Relaxed surfaces of Rh3PbO6 (Cmcm)

Miller indices refer to the conventional cell with roughly a = 9.2 Å, b = 5.3 Å, c = 11.5 Å. A slab's termination, or an adsorbate's site, needn't be the most stable one. Unless it was free, the lattice is the bulk crystal's, which may come from another functional.

A (001) slab (24 O, 4 Pb and 12 Rh atoms), relaxed in r2SCAN:
40
Lattice="5.3151 0 0 0.0109 9.2123 0 0 0 25.8755" pbc="T T F"
Pb 1.786 3.073 7.503
O 0.925 1.596 9.011
O 3.478 3.07 9.011
O 0.923 4.547 9.005
O 3.538 0.001 9.129
O 3.545 6.14 9.133
O 0.897 7.675 9.102
Rh 0.015 6.154 10.029
Rh 2.659 7.682 10.042
Rh 0.011 9.193 10.025
Rh 2.673 1.512 10.104
Rh 5.299 3.077 10.088
Rh 2.668 4.629 10.103
O 4.464 7.664 11.025
O 1.757 0.01 11.072
O 4.458 1.52 11.072
O 1.731 3.059 11.075
O 4.433 4.633 11.07
O 1.793 6.153 11.067
Pb 0.881 1.526 12.919
Pb 3.544 6.132 12.957
O 1.77 0.027 14.806
O 4.445 1.547 14.809
O 4.42 4.616 14.804
O 1.806 6.127 14.803
O 4.394 7.665 14.801
O 1.801 3.058 14.851
Rh 0.005 0.023 15.772
Rh 2.668 1.547 15.846
Rh 5.311 3.076 15.834
Rh 0.021 6.118 15.772
Rh 2.647 7.683 15.788
Rh 2.663 4.587 15.85
O 0.882 1.533 16.743
O 0.886 4.608 16.746
O 3.55 3.069 16.773
O 3.588 6.203 16.865
O 0.826 7.677 16.865
O 3.586 9.153 16.87
Pb 4.449 7.679 18.373

A (001) slab (12 O, 2 Pb and 6 Rh atoms), relaxed in r2SCAN with the first 7 atoms held:
20
Lattice="5.3151 0 0 2.6521 4.6062 0 0 0 24.0059" pbc="T T F"
Pb 3.537 3.075 11.068
O 4.419 1.55 12.94
O 1.786 3.07 12.938
O 4.415 4.59 12.938
Rh 0 0 13.932
Rh 2.648 1.531 13.932
Rh 5.319 3.075 13.932
O 0.889 1.528 7.296
O 3.545 3.062 7.308
O 6.199 4.599 7.296
Rh 0 0 8.2
Rh 2.656 1.519 8.201
Rh 5.326 3.062 8.201
O 4.421 1.547 9.218
O 1.799 3.062 9.221
O 4.416 4.575 9.221
O 3.571 0.054 15.05
O 6.139 1.538 15.05
O 3.569 3.02 15.042
Pb 4.426 1.537 16.505
